Relaxed surfaces of K2SnSi3O10H2 (P212121)

Miller indices refer to the conventional cell with roughly a = 10.1 Å, b = 13.1 Å, c = 7.2 Å. A slab's termination, or an adsorbate's site, needn't be the most stable one. Unless it was free, the lattice is the bulk crystal's, which may come from another functional.

A (010) slab (8 H, 8 K, 40 O, 12 Si and 4 Sn atoms), relaxed in r2SCAN with the first 42 atoms held:
72
Lattice="7.1644 0 0 0 10.0921 0 0 0 31.7862" pbc="T T F"
Sn 1.718 5.501 12.084
O 2.862 3.814 12.316
O 7.16 4.421 12.43
O 0.005 9.467 12.784
O 4.302 8.86 12.898
Sn 5.447 0.455 13.13
O 3.812 1.613 13.441
O 6.732 2.019 13.453
Si 3.589 3.193 13.615
Si 6.566 3.603 13.683
O 4.991 3.988 13.928
O 1.818 5.861 14.13
K 6.128 7.154 14.141
H 3.325 8.544 14.352
H 2.35 7.393 14.685
K 1.494 0.678 14.898
O 2.638 3.433 14.924
O 2.663 8.265 15.019
O 0.115 4.1 15.083
O 5.549 9.898 15.067
Si 1.639 4.7 15.254
Si 5.222 0.346 16.532
O 3.697 0.946 16.704
O 1.966 5.24 16.719
O 6.245 6.873 16.768
O 6.22 1.613 16.862
K 5.076 4.368 16.888
H 5.933 7.745 17.101
H 6.907 6.594 17.434
K 2.546 7.984 17.645
O 5.4 9.277 17.656
O 1.409 1.058 17.858
Si 2.983 1.443 18.104
Si 0.007 1.853 18.171
O 3.149 3.027 18.333
O 0.229 3.433 18.345
Sn 1.865 4.591 18.656
O 0.72 6.278 18.888
O 3.587 5.671 19.002
O 3.577 0.625 19.357
O 6.444 1.232 19.47
Sn 5.3 9.637 19.702
H 0.377 2.704 8.194
O 5.449 0.515 8.576
H 6.114 1.296 8.6
O 7.112 2.496 9.027
Si 5.547 9.872 9.995
O 4.458 8.664 10.231
O 7.017 9.154 10.18
K 5.262 3.559 10.301
K 1.317 1.625 11.02
O 5.357 0.905 11.163
O 2.149 9.037 11.386
Si 3.581 8.273 11.543
Si 0.583 8.624 11.526
O 3.313 6.648 11.61
O 0.451 7.004 11.694
O 4.034 8.134 20.092
Si 7.163 6.865 20.243
O 6.895 8.491 20.176
Si 4.165 6.514 20.26
O 5.732 6.101 20.4
O 1.775 4.141 20.623
K 4.899 3.421 20.766
K 1.68 1.487 21.485
O 3.435 5.984 21.606
O 0.875 6.474 21.555
Si 1.965 5.267 21.791
O 3.53 2.55 22.759
H 2.532 3.75 23.186
O 1.867 4.531 23.21
H 3.959 2.342 23.592

A (120) slab (16 H, 16 K, 80 O, 24 Si and 8 Sn atoms), relaxed in r2SCAN with the first 56 atoms held:
144
Lattice="7.1644 0 0 0 24.087 0 0 0 26.4246" pbc="T T F"
O 4.302 17.516 11.129
Si 1.943 1.281 11.211
K 6.128 15.408 11.24
O 4.501 22.721 11.294
O 3.467 1.877 11.395
O 6.935 4.857 11.377
Si 2.983 8.46 11.444
O 0.005 18.087 11.365
K 1.037 21.311 11.423
O 0.944 2.523 11.626
Sn 5.3 5.997 11.748
Si 0.007 8.767 11.724
H 2.35 15.311 11.826
O 3.577 7.091 12.048
K 5.076 11.574 12.021
H 3.839 22.591 12.004
O 1.616 0.029 12.144
H 3.325 16.458 12.176
Sn 5.447 18.803 12.244
O 1.966 12.397 12.356
O 6.444 7.537 12.474
O 3.149 9.662 12.501
O 2.663 15.86 12.582
O 0.229 9.996 12.732
K 5.67 0.667 12.762
K 2.088 4.845 13.108
O 3.812 19.604 13.137
O 6.245 13.739 13.287
O 6.732 19.937 13.369
O 2.862 22.062 13.395
O 5.549 17.202 13.514
Sn 1.865 10.796 13.625
O 5.198 5.483 13.725
H 6.907 13.142 13.694
K 1.494 18.025 13.848
O 7.16 22.509 13.822
H 0.257 7.008 13.865
H 5.933 14.288 14.043
Si 3.589 20.832 14.145
Sn 1.718 23.602 14.122
O 4.526 2.99 14.243
K 4.619 8.289 14.446
Si 6.566 21.14 14.425
O 3.353 0.656 14.493
O 7.049 3.635 14.474
O 3.587 11.513 14.504
O 0.919 6.878 14.576
K 2.546 14.191 14.63
O 0.433 1.002 14.704
Si 5.525 4.232 14.658
O 0.72 12.084 14.74
H 1.232 7.792 14.772
O 4.991 21.329 14.841
Si 5.222 16.855 15.036
O 1.764 9.378 15.144
Si 3.575 2.074 15.209
O 0.387 6.647 7.826
H 6.77 7.252 7.764
O 2.93 13.896 7.842
O 5.574 8.541 7.994
K 0.853 9.6 8.006
O 6.561 11.645 7.976
Sn 1.875 2.35 8.176
H 0.008 5.878 8.272
O 0.079 14.255 8.386
O 5.47 21.368 8.403
Sn 1.714 15.332 8.628
H 7.013 22.118 8.637
K 3.422 22.841 8.724
O 4.507 18.832 8.782
Si 6.566 12.879 8.907
O 3.305 16.464 8.905
O 0.733 22.453 8.946
O 3.571 3.131 9.011
O 7.076 19.321 8.986
H 0.644 23.396 9.148
O 0.736 3.703 9.217
K 2.654 5.879 9.188
Si 3.467 13.216 9.178
O 0.48 16.719 9.219
Si 5.591 20.005 9.19
Si 5.213 8.346 9.518
O 5.026 13.272 9.525
O 1.716 0.897 9.645
Si 3.598 17.861 9.697
O 2.731 11.842 9.751
O 5.338 6.767 9.887
Si 0.629 18.198 9.891
O 3.691 8.803 10.004
O 2.191 18.626 10.002
O 2.441 14.109 10.345
O 0.16 12.617 10.409
O 5.768 2.621 10.474
Si 4.194 3.056 10.499
O 6.209 9.265 10.504
Si 0.002 3.454 10.641
Si 1.71 12.624 10.812
O 5.419 20.252 10.805
O 1.41 8.274 11.057
H 4.873 21.82 11.146
O 4.013 4.487 11.224
O 5.304 15.2 15.17
Si 0.616 2.439 15.359
O 2.186 2.936 15.387
O 2.638 20.309 15.37
O 3.717 17.207 15.576
O 5.742 10.962 15.947
O 0.126 20.762 15.854
Si 4.171 11.455 16.009
O 6.36 17.456 16.026
O 1.856 22.794 15.975
O 5.3 4.655 16.227
Si 7.158 11.773 16.157
Si 1.64 21.215 16.335
H 4.92 22.603 16.269
O 4.258 1.866 16.684
Si 1.966 9.596 16.737
O 4.052 12.889 16.763
H 5.029 24.028 16.787
O 0.093 2.57 16.898
K 1.069 5.622 16.891
H 4.469 6.311 16.88
O 3.466 10.29 16.925
O 4.354 7.268 17.026
O 6.869 13.151 16.951
Sn 5.311 14.465 17.008
O 1.54 16.804 16.975
O 0.881 10.809 17.147
Si 3.168 16.993 17.148
O 4.989 23.112 17.096
H 3.431 7.472 17.313
Si 7.143 17.119 17.446
Sn 5.484 3.154 17.602
O 1.744 8.27 17.563
O 3.666 15.46 17.576
K 5.223 20.103 17.803
O 1.966 21.075 17.885
K 6.147 8.965 18.04
O 6.592 15.64 17.967
O 3.66 18.103 18.14
K 2.605 23.594 18.291
K 1.607 14.224 18.527
O 6.981 18.264 18.509
O 5.327 3.749 19.346
